Relaxed crystal structures

Zn4Sb2Te3 (P2221), relaxed in r2SCAN+rVV10:
{"group": "P222_1", "cell": {"a": 14.629, "b": 6.154, "c": 5.919}, "sites": [["Sb", "4e", 0.0898, 0.164, 0.674], ["Zn", "2a", 0.1888, 0, 0], ["Zn", "2b", 0.8246, 0.5, 0], ["Te", "4e", 0.2905, 0.2665, 0.2448], ["Zn", "2a", 0.6119, 0, 0], ["Zn", "2b", 0.4029, 0.5, 0], ["Te", "2d", 0.5, 0.7622, 0.25]]}

Zn4Sb2Te3 (P-4m2), relaxed in r2SCAN+rVV10:
{"group": "P-4m2", "cell": {"a": 8.648, "c": 14.343}, "sites": [["Sb", "8l", 0.2396, 0.1666, 0.0915], ["Zn", "4j", 0.2293, 0, 0.8055], ["Zn", "4k", 0.2369, 0.5, 0.8281], ["Te", "2e", 0, 0, 0.3159], ["Te", "2g", 0, 0.5, 0.706], ["Te", "2g", 0, 0.5, 0.2823], ["Te", "2f", 0.5, 0.5, 0.2677], ["Zn", "4j", 0.2612, 0, 0.4078], ["Zn", "4k", 0.2584, 0.5, 0.383], ["Te", "4i", 0.2622, 0.2622, 0.5]]}

Zn4Sb2Te3 (P21212), relaxed in r2SCAN+rVV10:
{"group": "P2_12_12", "cell": {"a": 5.945, "b": 6.174, "c": 29.009}, "sites": [["Zn", "2b", 0, 0.5, 0.0071], ["Sb", "4c", 0.1752, 0.8424, 0.0451], ["Sb", "4c", 0.6729, 0.1632, 0.136], ["Zn", "2a", 0, 0, 0.1854], ["Zn", "2a", 0, 0, 0.8211], ["Te", "4c", 0.2445, 0.2651, 0.2368], ["Zn", "2b", 0, 0.5, 0.2929], ["Zn", "2b", 0, 0.5, 0.7138], ["Te", "4c", 0.2538, 0.7563, 0.3421], ["Zn", "2a", 0, 0, 0.3952], ["Zn", "2a", 0, 0, 0.6057], ["Te", "4c", 0.2491, 0.2523, 0.4474], ["Zn", "2b", 0, 0.5, 0.5007]]}

Zn4Sb2Te3 (P-4), relaxed in r2SCAN+rVV10:
{"group": "P-4", "cell": {"a": 6.054, "c": 29.095}, "sites": [["Zn", "1a", 0, 0, 0], ["Zn", "1c", 0.5, 0.5, 0], ["Sb", "4h", 0.1707, 0.3375, 0.0462], ["Sb", "4h", 0.6758, 0.6632, 0.1367], ["Zn", "2g", 0, 0.5, 0.1859], ["Zn", "2g", 0, 0.5, 0.82], ["Te", "4h", 0.2445, 0.7652, 0.2374], ["Zn", "2e", 0, 0, 0.2934], ["Zn", "2f", 0.5, 0.5, 0.2867], ["Te", "4h", 0.2535, 0.2564, 0.3425], ["Zn", "2g", 0, 0.5, 0.3955], ["Zn", "2g", 0, 0.5, 0.6055], ["Te", "4h", 0.2503, 0.7514, 0.4475], ["Zn", "1b", 0, 0, 0.5], ["Zn", "1d", 0.5, 0.5, 0.5]]}

CdZn3Sb2Te3 (P2221), relaxed in r2SCAN+rVV10:
{"group": "P222_1", "cell": {"a": 14.797, "b": 6.361, "c": 5.946}, "sites": [["Sb", "4e", 0.089, 0.1498, 0.6793], ["Zn", "2a", 0.1927, 0, 0], ["Cd", "2b", 0.8254, 0.5, 0], ["Te", "4e", 0.2971, 0.2545, 0.2377], ["Zn", "2a", 0.6064, 0, 0], ["Zn", "2b", 0.4034, 0.5, 0], ["Te", "2d", 0.5, 0.7562, 0.25]]}

Zn6Ga2Sb4Te5 (P21), relaxed in r2SCAN+rVV10:
{"group": "P2_1", "cell": {"a": 26.855, "b": 6.006, "c": 6.125, "beta": 89.95}, "sites": [["Sb", "2a", 0.0488, 0.674, 0.1645], ["Sb", "2a", 0.0489, 0.3257, 0.8372], ["Zn", "2a", 0.102, -0.0008, 0], ["Zn", "2a", 0.0958, 0.5007, 0.5013], ["Te", "2a", 0.1575, 0.2441, 0.2654], ["Te", "2a", 0.1581, 0.7559, 0.7354], ["Zn", "2a", 0.211, 0.499, 0.0013], ["Zn", "2a", 0.2184, 0.0015, 0.4994], ["Te", "2a", 0.2715, 0.2539, 0.7567], ["Te", "2a", 0.2713, 0.7464, 0.2437], ["Zn", "2a", 0.329, 0.0039, 0.0043], ["Zn", "2a", 0.328, 0.4954, 0.4957], ["Sb", "2a", 0.3836, 0.2492, 0.2521], ["Te", "2a", 0.3856, 0.7503, 0.7481], ["Ga", "2a", 0.4427, 0.4917, 0.0087], ["Ga", "2a", 0.4435, 0.0087, 0.492], ["Sb", "2a", 0.4999, 0.2503, 0.7514]]}

Zn6GaAlSb4Te5 (P21), relaxed in r2SCAN+rVV10:
{"group": "P2_1", "cell": {"a": 26.885, "b": 6.01, "c": 6.13, "beta": 90.01}, "sites": [["Sb", "2a", 0.0488, 0.674, 0.1645], ["Sb", "2a", 0.0489, 0.3258, 0.8374], ["Zn", "2a", 0.1019, -0.0006, 0.0005], ["Zn", "2a", 0.0956, 0.5006, 0.5014], ["Te", "2a", 0.1573, 0.244, 0.2662], ["Te", "2a", 0.1578, 0.7562, 0.7358], ["Zn", "2a", 0.2105, 0.4994, 0.0018], ["Zn", "2a", 0.2181, 0.0014, 0.5004], ["Te", "2a", 0.271, 0.2541, 0.7583], ["Te", "2a", 0.2708, 0.7458, 0.2446], ["Zn", "2a", 0.3283, 0.0056, 0.0082], ["Zn", "2a", 0.3273, 0.4931, 0.4955], ["Sb", "2a", 0.3837, 0.251, 0.2522], ["Te", "2a", 0.3846, 0.7545, 0.746], ["Al", "2a", 0.4414, 0.4988, 0.0035], ["Ga", "2a", 0.4439, 0.0113, 0.491], ["Sb", "2a", 0.4999, 0.2522, 0.7523]]}

Zn12GaAl3Sb8Te10 (P1), relaxed in r2SCAN+rVV10:
{"group": "P1", "cell": {"a": 26.899, "b": 6.012, "c": 6.133, "alpha": 90.01, "beta": 89.98, "gamma": 89.98}, "sites": [["Sb", "1a", 0.0488, 0.674, 0.1645], ["Sb", "1a", 0.0489, 0.3259, 0.8375], ["Zn", "1a", 0.1018, 0.9994, 0.0004], ["Zn", "1a", 0.0956, 0.5006, 0.5014], ["Te", "1a", 0.1572, 0.2438, 0.266], ["Te", "1a", 0.1577, 0.756, 0.7356], ["Zn", "1a", 0.2103, 0.4991, 0.0015], ["Zn", "1a", 0.2179, 0.001, 0.5001], ["Te", "1a", 0.2708, 0.2537, 0.7579], ["Te", "1a", 0.2706, 0.7455, 0.2442], ["Zn", "1a", 0.3281, 0.0053, 0.0078], ["Zn", "1a", 0.327, 0.4924, 0.4949], ["Sb", "1a", 0.3835, 0.2507, 0.2514], ["Te", "1a", 0.3843, 0.7536, 0.7453], ["Al", "1a", 0.4411, 0.4985, 0.0026], ["Ga", "1a", 0.4434, 0.0104, 0.4904], ["Sb", "1a", 0.4995, 0.252, 0.7508], ["Sb", "1a", 0.4998, 0.7508, 0.2475], ["Al", "1a", 0.5578, 0.9972, 0.9948], ["Al", "1a", 0.5571, 0.5054, 0.5034], ["Sb", "1a", 0.6158, 0.7504, 0.7477], ["Te", "1a", 0.6158, 0.2514, 0.251], ["Zn", "1a", 0.6721, 0.5089, 0.9912], ["Zn", "1a", 0.673, 0.9922, 0.5079], ["Te", "1a", 0.7293, 0.7546, 0.2434], ["Te", "1a", 0.7294, 0.247, 0.7562], ["Zn", "1a", 0.7896, 1, 0.9992], ["Zn", "1a", 0.7822, 0.5015, 0.5002], ["Te", "1a", 0.8428, 0.7446, 0.7347], ["Te", "1a", 0.8424, 0.2565, 0.2648], ["Zn", "1a", 0.8983, 0.5, 1], ["Zn", "1a", 0.9045, 0.0008, 0.4993], ["Sb", "1a", 0.9513, 0.1743, 0.8361], ["Sb", "1a", 0.9512, 0.8261, 0.1631]]}

Zn12GaAl3Sb8Te10 (P1), relaxed in r2SCAN:
{"group": "P1", "cell": {"a": 27.026, "b": 6.046, "c": 6.162, "alpha": 90.01, "beta": 89.97, "gamma": 89.97}, "sites": [["Sb", "1a", 0.0488, 0.674, 0.1645], ["Sb", "1a", 0.0488, 0.3261, 0.8384], ["Zn", "1a", 0.1017, 0.9997, 0.0011], ["Zn", "1a", 0.0957, 0.5005, 0.5017], ["Te", "1a", 0.1573, 0.244, 0.2659], ["Te", "1a", 0.1577, 0.7555, 0.7372], ["Zn", "1a", 0.2109, 0.499, 0.0021], ["Zn", "1a", 0.2177, 0.0006, 0.5009], ["Te", "1a", 0.271, 0.2529, 0.7576], ["Te", "1a", 0.2708, 0.7459, 0.2457], ["Zn", "1a", 0.3283, 0.0056, 0.0088], ["Zn", "1a", 0.3274, 0.4919, 0.4951], ["Sb", "1a", 0.3838, 0.2508, 0.2515], ["Te", "1a", 0.3846, 0.7532, 0.7465], ["Al", "1a", 0.4414, 0.4981, 0.0031], ["Ga", "1a", 0.4436, 0.0103, 0.4906], ["Sb", "1a", 0.4997, 0.2519, 0.751], ["Sb", "1a", 0.4999, 0.7505, 0.2479], ["Al", "1a", 0.5576, 0.9968, 0.9949], ["Al", "1a", 0.557, 0.5053, 0.5038], ["Sb", "1a", 0.6156, 0.7503, 0.7481], ["Te", "1a", 0.6155, 0.2511, 0.2508], ["Zn", "1a", 0.6719, 0.5092, 0.9909], ["Zn", "1a", 0.6727, 0.9916, 0.5084], ["Te", "1a", 0.7291, 0.7538, 0.2442], ["Te", "1a", 0.7292, 0.2473, 0.7554], ["Zn", "1a", 0.7891, -0.0001, 0.9993], ["Zn", "1a", 0.7825, 0.5012, 0.5002], ["Te", "1a", 0.8427, 0.7447, 0.7354], ["Te", "1a", 0.8424, 0.256, 0.2639], ["Zn", "1a", 0.8984, 0.5002, 0], ["Zn", "1a", 0.9044, 0.0008, 0.4996], ["Sb", "1a", 0.9513, 0.1743, 0.8367], ["Sb", "1a", 0.9513, 0.8264, 0.1627]]}

Zn4Sb2Te3 (I41/amd), relaxed in r2SCAN+rVV10:
{"group": "I4_1/amd", "origin": 1, "cell": {"a": 4.364, "c": 54.418}, "sites": [["Te", "4a", 0, 0, 0], ["Zn", "8e", 0, 0, 0.2225], ["Te", "8e", 0, 0, 0.555], ["Zn", "8e", 0, 0, 0.3329], ["Sb", "8e", 0, 0, 0.1084]]}

Zn12GaAl3Sb8Te10 (P21), relaxed in r2SCAN+rVV10:
{"group": "P2_1", "cell": {"a": 51.783, "b": 6.144, "c": 6.144, "beta": 93.41}, "sites": [["Sb", "2a", -0.0003, 0.2498, 0.7482], ["Al", "2a", 0.0296, 0.4984, 0.0131], ["Ga", "2a", 0.0296, 0.0015, 0.5162], ["Sb", "2a", 0.0592, 0.248, 0.2795], ["Sb", "2a", 0.0592, 0.7508, 0.7783], ["Al", "2a", 0.089, 0.0045, 0.0389], ["Al", "2a", 0.0889, 0.4949, 0.5485], ["Sb", "2a", 0.1191, 0.2506, 0.8093], ["Te", "2a", 0.1189, 0.7493, 0.3086], ["Zn", "2a", 0.1482, 0.4919, 0.0653], ["Zn", "2a", 0.148, 0.0082, 0.5815], ["Te", "2a", 0.1774, 0.2498, 0.3383], ["Te", "2a", 0.1774, 0.7503, 0.838], ["Zn", "2a", 0.207, 0.0007, 0.1023], ["Zn", "2a", 0.207, 0.4996, 0.6035], ["Sb", "2a", 0.234, 0.2502, 0.8665], ["Sb", "2a", 0.2338, 0.75, 0.3663], ["Sb", "2a", 0.2691, 0.5003, 0.1347], ["Sb", "2a", 0.2691, -0.0006, 0.6338], ["Zn", "2a", 0.296, 0.2498, 0.3978], ["Zn", "2a", 0.296, 0.7499, 0.8977], ["Te", "2a", 0.3255, 0.0001, 0.1623], ["Te", "2a", 0.3255, 0.4998, 0.6626], ["Zn", "2a", 0.3547, 0.25, 0.9271], ["Zn", "2a", 0.3547, 0.75, 0.427], ["Te", "2a", 0.3838, 0.5, 0.1917], ["Te", "2a", 0.3838, -0.0001, 0.6916], ["Zn", "2a", 0.4128, 0.2499, 0.4563], ["Zn", "2a", 0.4128, 0.7499, 0.9562], ["Te", "2a", 0.4419, -0.0001, 0.2208], ["Te", "2a", 0.4419, 0.4999, 0.7208], ["Zn", "2a", 0.4709, 0.2499, 0.9854], ["Zn", "2a", 0.4709, 0.75, 0.4854], ["Te", "2a", 0.5, 0.4999, 0.25]]}

Zn12GaAl3Sb8Te10 (P21212), relaxed in r2SCAN+rVV10:
{"group": "P2_12_12", "cell": {"a": 6.036, "b": 6.151, "c": 53.368}, "sites": [["Zn", "2b", 0, 0.5, 0.0036], ["Sb", "4c", 0.1751, 0.8433, 0.0243], ["Sb", "4c", 0.6735, 0.162, 0.0737], ["Zn", "2a", 0, 0, 0.1003], ["Zn", "2a", 0, 0, 0.9032], ["Te", "4c", 0.2444, 0.2655, 0.1281], ["Zn", "2b", 0, 0.5, 0.1585], ["Zn", "2b", 0, 0.5, 0.8452], ["Te", "4c", 0.2536, 0.7563, 0.185], ["Zn", "2a", 0, 0, 0.2137], ["Zn", "2a", 0, 0, 0.7868], ["Te", "4c", 0.2501, 0.2512, 0.2418], ["Zn", "2b", 0, 0.5, 0.2703], ["Zn", "2b", 0, 0.5, 0.7297], ["Te", "4c", 0.2493, 0.7495, 0.2987], ["Zn", "2a", 0, 0, 0.3272], ["Zn", "2a", 0, 0, 0.6728], ["Te", "4c", 0.2495, 0.2503, 0.3557], ["Zn", "2b", 0, 0.5, 0.3863], ["Al", "2b", 0, 0.5, 0.6144], ["Sb", "4c", 0.2484, 0.7486, 0.4131], ["Al", "2a", 0, 0, 0.4422], ["Al", "2a", 0, 0, 0.5578], ["Sb", "4c", 0.2481, 0.2518, 0.4713], ["Ga", "2b", 0, 0.5, 0.5004]]}
